Relaxed point defects in Ca4P2O9 (P21)

Each is one defect in a periodic cell, named by the atoms that it adds and removes. Nearby atoms may have rearranged, and its site needn't be the most stable one. Unless it was free, the lattice is the bulk crystal's, which may come from another functional.

Ga in place of one Ca atom (Ca31GaO72P16, charge +1), loosely relaxed in r2SCAN:
120
Lattice="6.8549 0 9.4341 7.1427 0 -9.4276 0 11.9442 0" pbc="T T T"
Ca 6.91 3.257 -8.435
O 8.069 1.201 -7.709
P 5.631 9.918 -7.275
O 5.862 11.492 -7.181
Ca 5.37 6.352 -7.012
O 7.706 6.409 -7.007
O 6.784 9.172 -6.634
P 8.796 5.538 -6.405
Ga 7.005 0.434 -5.921
P 4.995 3 -5.872
O 6.378 2.253 -5.813
Ca 8.874 2.794 -5.015
O 8.561 5.133 -4.939
O 8.439 0.59 -4.839
O 5.486 6.687 -4.819
O 9.605 9.603 -4.842
O 4.692 3.69 -4.561
O 5.767 11.411 -4.6
Ca 5.619 8.809 -4.443
Ca 3.657 5.831 -3.906
Ca 10.659 5.756 -3.865
O 7.821 8.236 -3.624
P 9.167 8.97 -3.525
Ca 6.983 5.951 -3.42
O 3.184 8.071 -3.29
O 10.977 0.427 -3.178
O 10.302 7.99 -3.108
P 5.475 11.651 -3.086
O 4.111 0.382 -2.968
O 7.307 3.557 -2.78
O 2.719 2.93 -2.665
O 9.67 2.9 -2.713
Ca 8.815 0.406 -2.384
O 6.487 0.633 -2.429
Ca 5.124 2.773 -2.369
Ca 12.13 2.758 -2.389
O 9.042 10.017 -2.387
O 5.462 10.264 -2.407
O 2.044 10.053 -2.346
O 1.953 5.325 -2.124
O 8.952 5.308 -2.134
O 12.19 10.388 -2.093
P 1.648 3.808 -2.009
P 8.619 3.796 -2.027
O 5.005 5.129 -2.025
O 12.009 5.127 -1.995
O 5.894 7.356 -1.509
O 12.834 7.375 -1.407
Ca 3.707 8.679 -1.023
Ca 7.243 9.253 -0.991
P 5.345 6.061 -0.852
Ca 10.764 8.738 -0.905
P 12.325 6.044 -0.802
O 1.575 3.489 -0.503
O 8.57 3.469 -0.53
O 5.153 2.318 -0.151
O 12.146 2.32 -0.151
Ca 5.23 0.137 -0.124
Ca 12.332 0.13 -0.111
O 0.609 11.45 -0.141
O 7.599 11.467 -0.1
O 9.916 0.449 -0.018
O 4.107 6.42 -0.008
O 2.815 0.579 0.129
O 13.413 5.435 0.093
O 6.41 5.459 0.074
Ca 1.734 6.065 0.114
Ca 8.729 6.079 0.11
O 11.096 6.356 0.073
O 1.824 8.247 0.126
O 8.864 8.283 0.159
O 5.319 9.609 0.396
O 12.314 9.653 0.658
P 8.668 0.112 0.832
P 1.599 0.027 0.909
Ca 10.242 2.747 0.955
Ca 3.284 2.759 0.969
Ca 6.77 3.277 1.015
O 8.135 1.406 1.495
P 5.339 9.816 1.928
O 2.01 10.928 1.936
O 9.019 11.123 1.997
O 8.76 4.395 2.121
O 5.029 11.325 2.135
O 1.744 4.215 2.215
O 4.941 4.017 2.379
O 11.974 3.999 2.393
Ca 5.192 6.407 2.41
Ca 1.898 8.636 2.384
Ca 8.88 8.757 2.388
O 7.566 6.568 2.463
O 4.323 8.889 2.604
O 6.694 9.542 2.576
O 2.935 6.361 2.943
O 11.223 9.551 2.942
P 8.658 5.66 3.015
O 9.954 6.481 2.991
O 3.734 2.001 3.21
O 10.739 1.991 3.206
Ca 7.039 11.875 3.434
O 6.248 2.289 3.602
P 4.887 3.003 3.551
Ca 3.296 11.658 3.802
Ca 10.299 11.674 3.946
Ca 8.502 2.783 4.462
O 8.421 5.184 4.463
O 5.324 6.631 4.625
O 9.004 9.736 4.563
O 8.525 0.679 4.846
O 4.502 3.676 4.865
Ca 5.2 8.736 5.01
O 5.483 11.076 4.962
P 8.848 9.044 5.904
Ca 6.846 5.983 6.03
O 7.492 8.309 6.012
P 5.157 11.599 6.371
O 7.198 3.542 6.658
O 6.194 0.614 6.959
Ca 8.653 0.465 7.053
Ca 7.069 9.249 8.431

Ga in place of one Ca atom (Ca31GaO72P16, charge -1), loosely relaxed in r2SCAN:
120
Lattice="6.8549 0 9.4341 7.1427 0 -9.4276 0 11.9442 0" pbc="T T T"
Ca 6.902 3.265 -8.439
O 7.639 6.543 -6.963
O 6.815 9.506 -6.66
P 8.738 5.629 -6.437
Ca 7.184 11.912 -6.025
O 6.413 2.302 -5.914
P 5.062 3.053 -5.887
Ca 8.635 2.809 -4.968
O 8.548 5.192 -4.976
O 9.472 9.706 -4.865
O 5.419 6.656 -4.827
O 8.656 0.677 -4.596
O 4.826 3.743 -4.552
O 5.685 11.128 -4.457
Ca 5.457 8.754 -4.41
Ca 3.648 5.746 -3.877
Ca 10.651 5.686 -3.848
O 7.762 8.248 -3.679
P 9.119 8.975 -3.572
Ca 6.953 5.986 -3.455
O 10.281 7.977 -3.262
O 11.146 0.542 -3.199
O 3.223 7.995 -3.191
O 3.92 0.255 -3.134
P 5.285 11.535 -3.026
O 9.858 3.385 -2.889
O 7.402 3.589 -2.791
O 2.78 3.003 -2.72
Ga 8.799 0.587 -2.597
O 6.201 0.596 -2.353
Ca 12.132 2.737 -2.393
Ca 5.188 2.773 -2.368
O 9.058 9.919 -2.357
O 1.999 9.99 -2.352
O 5.256 10.235 -2.182
P 8.706 3.966 -2.064
O 1.927 5.346 -2.135
O 8.837 5.521 -2.104
O 12.191 10.398 -2.085
P 1.679 3.815 -2.03
O 5.032 5.128 -2.017
O 12.042 5.118 -1.997
O 5.905 7.366 -1.507
O 12.873 7.37 -1.506
Ca 3.738 8.708 -0.973
Ca 10.712 8.738 -0.979
Ca 7.263 9.289 -0.982
P 5.372 6.069 -0.85
P 12.36 6.07 -0.837
O 8.728 3.581 -0.579
O 1.629 3.488 -0.529
O 12.159 2.286 -0.159
Ca 5.341 0.126 -0.091
Ca 12.272 0.076 -0.102
O 5.142 2.325 -0.136
O 0.613 11.418 -0.064
O 2.927 0.418 0.004
O 4.127 6.42 -0.009
O 11.123 6.414 0.012
O 6.434 5.464 0.073
O 13.44 5.48 0.078
Ca 1.756 6.076 0.113
Ca 8.753 6.095 0.149
O 7.586 11.345 0.101
O 10.01 0.296 0.232
O 1.841 8.27 0.159
O 8.851 8.283 0.191
O 5.367 9.511 0.503
O 12.392 9.475 0.54
P 8.693 0.029 0.945
P 1.688 0.074 0.852
Ca 10.247 2.651 0.95
Ca 3.26 2.729 0.996
Ca 6.801 3.255 0.979
O 1.151 1.379 1.496
O 8.171 1.382 1.515
P 5.325 9.786 2.014
P 12.351 9.795 2.043
O 2.01 11.088 2.031
O 1.666 4.343 2.128
O 8.684 4.323 2.147
O 8.95 11.072 2.176
O 5.035 11.304 2.174
O 12.079 11.315 2.172
O 4.951 4.068 2.338
O 11.942 4.057 2.364
Ca 5.149 6.427 2.396
Ca 12.139 6.434 2.4
Ca 1.862 8.714 2.398
Ca 8.851 8.716 2.419
O 7.505 6.514 2.482
O 4.258 8.907 2.676
O 11.278 8.943 2.73
O 6.635 9.477 2.745
O 2.888 6.43 2.876
O 9.892 6.419 2.925
P 8.604 5.604 3.013
O 3.733 2.128 3.287
O 10.732 2.085 3.268
O 6.283 2.277 3.417
Ca 7.028 11.885 3.408
P 4.958 3.063 3.522
Ca 10.332 11.748 3.949
Ca 3.373 11.775 3.939
Ca 8.517 2.765 4.386
O 8.411 5.156 4.474
O 5.29 6.618 4.603
O 9.258 9.669 4.591
O 8.472 0.687 4.83
O 4.831 3.757 4.863
Ca 5.246 8.71 5.001
O 5.561 11.05 4.995
O 7.564 8.249 5.86
P 8.92 8.981 5.903
Ca 6.8 5.909 5.986
P 5.243 11.61 6.393
O 7.228 3.501 6.661
Ca 8.649 0.428 7.032
O 6.314 0.562 7.007
Ca 7.076 9.233 8.448

Ga in place of one Ca atom (Ca31GaO72P16, atomic moments summing to 0.7 μB), loosely relaxed in r2SCAN:
120
Lattice="6.8549 0 9.4341 7.1427 0 -9.4276 0 11.9442 0" pbc="T T T"
Ca 6.905 3.276 -8.441
O 8.238 1.371 -7.896
O 7.649 6.54 -6.96
O 6.79 9.513 -6.632
P 8.74 5.624 -6.418
Ca 7.154 11.913 -6.026
P 5.056 3.037 -5.87
O 6.408 2.29 -5.828
O 8.53 5.188 -4.956
Ca 8.63 2.807 -4.918
O 9.34 9.735 -4.919
O 5.427 6.665 -4.818
O 8.662 0.622 -4.541
O 4.752 3.729 -4.549
O 5.537 11.171 -4.486
Ca 5.397 8.765 -4.418
Ca 3.641 5.752 -3.874
Ca 10.631 5.732 -3.841
P 9.049 9.078 -3.584
O 7.702 8.337 -3.545
Ca 6.942 6.001 -3.424
O 3.239 8.02 -3.213
O 10.218 8.128 -3.213
O 11.016 0.464 -3.05
P 5.417 11.56 -3.001
O 9.835 3.326 -2.862
O 4.169 0.471 -2.785
O 7.389 3.576 -2.79
Ga 8.79 0.256 -2.736
O 2.745 2.992 -2.713
O 6.591 0.461 -2.501
Ca 1.844 0.466 -2.385
Ca 5.178 2.748 -2.377
Ca 12.118 2.755 -2.384
O 2.066 10.038 -2.366
O 8.983 10.168 -2.447
O 5.328 10.245 -2.189
P 8.691 3.942 -2.054
O 1.926 5.352 -2.132
O 8.842 5.496 -2.101
O 12.229 10.356 -2.114
P 1.664 3.824 -2.016
O 5.016 5.107 -2.008
O 12.008 5.124 -1.992
O 5.874 7.349 -1.493
O 12.856 7.373 -1.509
Ca 3.75 8.682 -0.973
Ca 10.75 8.724 -0.951
Ca 7.237 9.261 -0.992
P 5.354 6.044 -0.837
P 12.345 6.073 -0.835
O 8.702 3.558 -0.57
O 1.631 3.504 -0.511
O 5.161 2.299 -0.155
O 12.153 2.296 -0.154
Ca 5.278 0.11 -0.124
Ca 12.256 0.098 -0.122
O 0.598 11.449 -0.1
O 2.898 0.463 0.033
O 4.116 6.391 0.016
O 11.114 6.426 0.023
O 7.558 11.371 0.028
O 9.959 0.315 0.134
O 6.428 5.449 0.079
O 13.426 5.482 0.076
Ca 1.747 6.068 0.121
Ca 8.741 6.09 0.147
O 1.845 8.268 0.133
O 8.858 8.292 0.148
O 5.373 9.476 0.526
O 12.422 9.461 0.537
P 8.661 0.037 0.89
P 1.649 0.091 0.851
Ca 3.276 2.741 0.998
Ca 10.244 2.663 0.954
Ca 6.801 3.248 0.976
O 8.155 1.373 1.506
P 5.326 9.8 2.027
P 12.348 9.797 2.032
O 1.971 11.082 2.013
O 1.676 4.34 2.147
O 8.933 11.064 2.106
O 5.067 11.33 2.139
O 12.085 11.325 2.133
O 8.689 4.324 2.154
O 4.963 4.034 2.344
O 11.97 4.04 2.382
Ca 5.145 6.403 2.418
Ca 12.144 6.416 2.409
Ca 1.843 8.705 2.367
Ca 8.839 8.711 2.394
O 7.507 6.519 2.479
O 4.231 8.981 2.719
O 11.249 8.974 2.71
O 6.625 9.487 2.781
O 2.891 6.43 2.922
O 9.891 6.42 2.937
P 8.602 5.606 3.02
O 10.743 2.059 3.244
O 3.735 2.099 3.302
Ca 7.041 11.906 3.44
O 6.282 2.274 3.499
P 4.95 3.051 3.549
Ca 3.376 11.74 3.844
Ca 10.33 11.722 3.855
Ca 8.557 2.77 4.407
O 8.397 5.16 4.48
O 5.276 6.654 4.632
O 9.241 9.679 4.568
O 8.559 0.669 4.848
O 4.769 3.776 4.868
Ca 5.305 8.748 5.014
O 5.439 11.118 4.962
O 7.571 8.296 5.912
P 8.938 9.013 5.901
Ca 6.794 5.916 6.003
P 5.183 11.606 6.403
O 7.201 3.526 6.694
O 6.265 0.584 6.951
Ca 7.095 9.243 8.41

Ga in place of one Ca atom (Ca31GaO72P16, charge +1), relaxed in HSE06:
120
Lattice="6.8549 0 9.4341 7.1427 0 -9.4276 0 11.9442 0" pbc="T T T"
Ca 6.907 3.26 -8.458
O 8.066 1.202 -7.731
P 5.625 9.92 -7.278
O 5.87 11.483 -7.175
Ca 5.369 6.329 -6.992
O 7.699 6.398 -6.999
O 6.774 9.165 -6.651
P 8.793 5.53 -6.412
Ga 6.995 0.435 -5.913
P 4.998 2.998 -5.873
O 6.373 2.25 -5.806
Ca 8.879 2.789 -5.005
O 8.442 0.591 -4.857
O 8.575 5.125 -4.946
O 5.484 6.69 -4.812
O 9.596 9.608 -4.84
O 4.699 3.691 -4.569
O 5.764 11.405 -4.592
Ca 5.63 8.804 -4.452
Ca 3.663 5.84 -3.901
Ca 10.666 5.766 -3.856
O 7.825 8.233 -3.633
P 9.164 8.97 -3.528
Ca 6.991 5.953 -3.432
O 3.177 8.065 -3.282
O 10.978 0.422 -3.163
O 10.297 7.997 -3.109
P 5.481 11.639 -3.081
O 4.123 0.37 -2.948
O 7.312 3.557 -2.769
O 2.712 2.939 -2.668
O 9.669 2.9 -2.708
Ca 8.819 0.391 -2.395
O 6.497 0.618 -2.432
Ca 5.126 2.783 -2.364
Ca 12.13 2.763 -2.381
O 2.032 10.038 -2.35
O 9.033 10.01 -2.391
O 5.477 10.255 -2.409
O 1.946 5.327 -2.126
O 8.953 5.303 -2.138
O 12.189 10.389 -2.085
P 1.649 3.814 -2.007
P 8.622 3.796 -2.025
O 5.012 5.142 -2.023
O 12.012 5.14 -1.99
O 5.9 7.364 -1.501
O 12.832 7.381 -1.395
Ca 3.703 8.679 -1.016
Ca 7.246 9.254 -0.973
P 5.352 6.071 -0.852
Ca 10.757 8.737 -0.902
P 12.328 6.051 -0.798
O 1.584 3.5 -0.504
O 8.58 3.479 -0.53
O 5.154 2.32 -0.15
O 12.145 2.314 -0.157
Ca 5.233 0.148 -0.109
Ca 12.335 0.132 -0.107
O 0.61 11.444 -0.145
O 7.601 11.464 -0.089
O 9.908 0.452 -0.015
O 4.114 6.423 -0.012
O 2.812 0.584 0.126
O 13.413 5.437 0.089
O 6.411 5.464 0.07
Ca 1.734 6.072 0.108
Ca 8.732 6.088 0.101
O 11.1 6.354 0.074
O 1.83 8.241 0.125
O 8.866 8.278 0.157
O 5.314 9.617 0.403
O 12.3 9.667 0.658
P 8.665 0.119 0.836
P 1.596 0.035 0.897
Ca 10.246 2.742 0.947
Ca 3.29 2.757 0.964
Ca 6.771 3.281 0.995
O 8.132 1.411 1.489
P 5.339 9.819 1.93
O 2.012 10.94 1.923
O 9.014 11.133 1.999
O 8.758 4.403 2.115
O 5.032 11.324 2.144
O 1.737 4.213 2.211
O 4.951 4.01 2.384
O 11.986 3.992 2.394
Ca 5.188 6.392 2.427
Ca 1.895 8.648 2.369
Ca 8.873 8.766 2.376
O 7.559 6.562 2.467
O 4.326 8.895 2.606
O 6.69 9.542 2.574
O 2.929 6.35 2.926
O 11.224 9.556 2.943
P 8.659 5.661 3.008
O 9.947 6.486 2.973
O 3.737 2.008 3.214
O 10.74 2 3.202
Ca 7.029 11.88 3.452
O 6.244 2.29 3.614
P 4.889 3.001 3.555
Ca 3.284 11.658 3.796
Ca 10.289 11.675 3.948
Ca 8.488 2.786 4.472
O 8.43 5.19 4.455
O 5.318 6.632 4.631
O 8.999 9.719 4.565
O 8.524 0.685 4.841
O 4.505 3.679 4.862
Ca 5.207 8.732 5.002
O 5.473 11.067 4.974
P 8.846 9.03 5.904
Ca 6.849 5.987 6.018
O 7.494 8.297 6.006
P 5.152 11.594 6.379
O 7.198 3.546 6.672
Ca 8.658 0.445 7.034
O 6.192 0.607 6.951
Ca 7.076 9.243 8.448

Ga in place of one Ca atom (Ca31GaO72P16, atomic moments summing to 0.8 μB), relaxed in HSE06:
120
Lattice="6.8549 0 9.4341 7.1427 0 -9.4276 0 11.9442 0" pbc="T T T"
Ca 6.941 3.26 -8.468
Ca 5.318 6.418 -6.997
O 7.67 6.487 -6.983
O 6.753 9.359 -6.682
P 8.762 5.606 -6.406
P 5.054 3.029 -5.852
Ga 7.095 0.268 -5.732
O 6.412 2.283 -5.722
Ca 8.777 2.839 -5.026
O 8.558 5.198 -4.937
O 9.431 9.684 -4.861
O 5.483 6.676 -4.801
O 8.543 0.675 -4.66
O 4.685 3.725 -4.558
Ca 5.566 8.791 -4.504
O 5.717 11.245 -4.5
Ca 3.658 5.824 -3.901
Ca 10.663 5.793 -3.868
O 7.761 8.289 -3.547
P 9.114 9.021 -3.535
Ca 6.978 5.984 -3.402
O 10.268 8.044 -3.194
O 3.245 8.063 -3.239
O 4.116 0.461 -3.006
O 11.038 0.477 -3.006
P 5.426 11.637 -3.027
O 2.706 2.99 -2.687
O 9.684 2.968 -2.72
O 7.315 3.591 -2.735
Ca 1.84 0.45 -2.428
Ca 8.836 0.437 -2.357
O 6.485 0.609 -2.439
Ca 12.136 2.75 -2.369
Ca 5.124 2.782 -2.362
O 2.047 10.041 -2.373
O 9.056 10.041 -2.371
O 1.95 5.384 -2.151
O 5.346 10.331 -2.216
O 8.946 5.349 -2.119
O 12.264 10.366 -2.13
P 8.637 3.836 -2.013
P 1.66 3.87 -2.006
O 4.987 5.141 -2.004
O 11.985 5.124 -1.996
O 5.887 7.359 -1.492
O 12.863 7.355 -1.486
Ca 3.728 8.718 -0.983
Ca 7.244 9.241 -0.998
Ca 10.749 8.709 -0.948
P 5.344 6.068 -0.839
P 12.339 6.056 -0.832
O 8.614 3.501 -0.518
O 1.647 3.594 -0.497
Ca 5.258 0.12 -0.115
O 2.898 0.452 -0.103
O 5.159 2.303 -0.143
O 12.158 2.29 -0.142
O 7.595 11.449 -0.096
O 0.588 11.478 -0.089
Ca 12.294 0.091 -0.048
O 9.889 0.448 0.003
O 4.121 6.428 0.019
O 11.117 6.397 0.036
O 6.415 5.453 0.064
O 13.421 5.45 0.06
Ca 1.743 6.096 0.117
Ca 8.738 6.081 0.12
O 1.841 8.271 0.126
O 8.849 8.263 0.144
O 5.384 9.52 0.496
O 12.38 9.503 0.52
P 1.695 0.098 0.808
P 8.649 0.093 0.844
Ca 3.263 2.721 0.967
Ca 10.274 2.721 0.969
Ca 6.762 3.27 1.003
O 1.246 1.422 1.467
O 8.116 1.383 1.504
O 2.121 11.055 1.886
P 5.346 9.821 2
P 12.333 9.785 2.032
O 8.974 11.088 1.998
O 5.089 11.344 2.125
O 1.702 4.288 2.219
O 8.721 4.33 2.156
O 12.047 11.293 2.165
O 4.941 4.033 2.383
O 12.045 4.017 2.407
Ca 5.158 6.404 2.425
Ca 8.859 8.721 2.378
Ca 1.834 8.76 2.354
O 7.538 6.513 2.452
O 4.268 8.984 2.685
O 11.219 8.966 2.699
O 6.652 9.515 2.736
O 2.905 6.414 2.924
P 8.619 5.607 3.022
O 9.914 6.407 2.982
O 10.776 2.046 3.207
O 3.746 2.041 3.251
Ca 7.022 11.935 3.452
O 6.263 2.317 3.588
P 4.905 3.031 3.563
Ca 3.285 11.699 3.806
Ca 10.347 11.725 3.87
Ca 8.573 2.787 4.438
O 8.379 5.165 4.472
O 5.314 6.663 4.621
O 9.2 9.716 4.557
O 8.557 0.693 4.801
O 4.573 3.72 4.876
Ca 5.308 8.768 4.983
O 5.408 11.139 4.95
O 7.577 8.301 5.894
P 8.932 9.033 5.885
Ca 6.829 5.983 6.016
P 5.194 11.617 6.397
O 7.185 3.588 6.729
O 6.289 0.593 6.915
Ca 7.087 9.264 8.437

Ga in place of one Ca atom (Ca31GaO72P16, charge -1), relaxed in HSE06:
120
Lattice="6.8549 0 9.4341 7.1427 0 -9.4276 0 11.9442 0" pbc="T T T"
Ca 6.919 3.274 -8.381
O 7.662 6.497 -6.992
O 6.71 9.311 -6.744
P 8.778 5.647 -6.416
P 5.029 3.133 -5.923
O 6.491 2.715 -5.799
Ga 7.23 0.153 -5.703
Ca 8.763 2.856 -5.062
O 8.592 5.236 -4.947
O 9.34 9.714 -4.869
O 5.484 6.574 -4.845
O 8.745 0.737 -4.634
O 4.471 3.723 -4.631
Ca 5.589 8.7 -4.65
O 5.293 10.902 -4.265
Ca 3.64 5.833 -3.912
Ca 10.671 5.797 -3.874
O 7.729 8.281 -3.544
P 9.077 9.025 -3.549
Ca 6.978 5.966 -3.416
O 3.3 8.083 -3.25
O 10.247 8.054 -3.24
P 5.309 11.574 -2.902
O 11.109 0.478 -2.811
O 4.118 0.574 -2.798
O 9.708 3.005 -2.708
O 7.325 3.591 -2.73
O 6.523 0.504 -2.614
O 2.689 2.997 -2.641
Ca 8.842 0.445 -2.402
Ca 1.872 0.472 -2.414
Ca 12.145 2.742 -2.353
Ca 5.123 2.759 -2.398
O 9.042 10.026 -2.367
O 2.08 10.058 -2.403
O 12.341 10.304 -2.18
O 1.94 5.398 -2.146
O 8.938 5.373 -2.127
P 1.639 3.886 -1.982
P 8.648 3.855 -2.013
O 4.986 5.134 -2.036
O 11.98 5.107 -2.002
O 5.24 10.468 -1.823
O 5.857 7.361 -1.512
Ca 3.771 8.732 -0.965
Ca 10.725 8.7 -0.987
Ca 7.219 9.256 -0.983
P 5.337 6.058 -0.865
P 12.333 6.06 -0.858
O 8.623 3.536 -0.513
O 1.615 3.631 -0.471
O 5.175 2.338 -0.164
Ca 5.248 0.157 -0.063
O 2.898 0.471 -0.083
O 12.182 2.287 -0.125
O 0.586 11.484 -0.057
O 7.57 11.465 -0.108
Ca 12.281 0.095 -0.031
O 9.875 0.436 0.022
O 6.426 5.453 0.02
O 4.116 6.387 0.006
O 11.098 6.431 -0.022
O 13.395 5.473 0.071
Ca 1.735 6.109 0.12
Ca 8.733 6.087 0.117
O 1.867 8.288 0.127
O 8.832 8.266 0.137
O 12.416 9.39 0.432
O 5.464 9.316 0.643
P 1.694 0.126 0.824
P 8.623 0.092 0.844
Ca 3.271 2.761 0.95
Ca 10.274 2.714 0.953
Ca 6.773 3.291 1.002
O 8.103 1.389 1.501
O 1.261 1.458 1.465
P 12.286 9.67 1.937
O 2.128 11.083 1.902
O 8.903 11.077 2.002
O 11.858 11.126 2.05
P 5.383 9.776 2.094
O 5.17 11.311 2.112
O 1.758 4.343 2.194
O 8.702 4.305 2.177
O 11.825 4.107 2.309
O 4.984 4.073 2.387
Ca 5.151 6.438 2.424
Ca 12.133 6.419 2.37
O 7.506 6.486 2.429
Ca 8.84 8.703 2.375
Ca 1.822 8.79 2.353
O 11.218 8.759 2.568
O 4.244 9.053 2.808
O 2.901 6.488 2.911
O 6.65 9.476 2.902
P 8.589 5.594 3.019
O 9.87 6.41 2.971
O 10.911 1.984 3.129
O 3.814 2.046 3.184
Ca 7.061 0.028 3.488
P 4.945 3.045 3.547
O 6.309 2.345 3.587
Ca 3.336 11.701 3.779
Ca 10.407 11.706 3.823
Ca 8.741 2.808 4.435
O 8.351 5.169 4.474
O 9.205 9.691 4.524
O 5.319 6.677 4.623
O 8.64 0.715 4.796
O 4.581 3.711 4.866
Ca 5.36 8.784 5.029
O 5.38 11.207 4.954
O 7.627 8.28 5.912
P 8.972 9.034 5.87
Ca 6.822 5.969 6.014
P 5.241 11.614 6.431
O 7.171 3.606 6.748
O 6.371 0.559 6.92
O 5.736 7.333 7.885
Ca 7.119 9.26 8.404
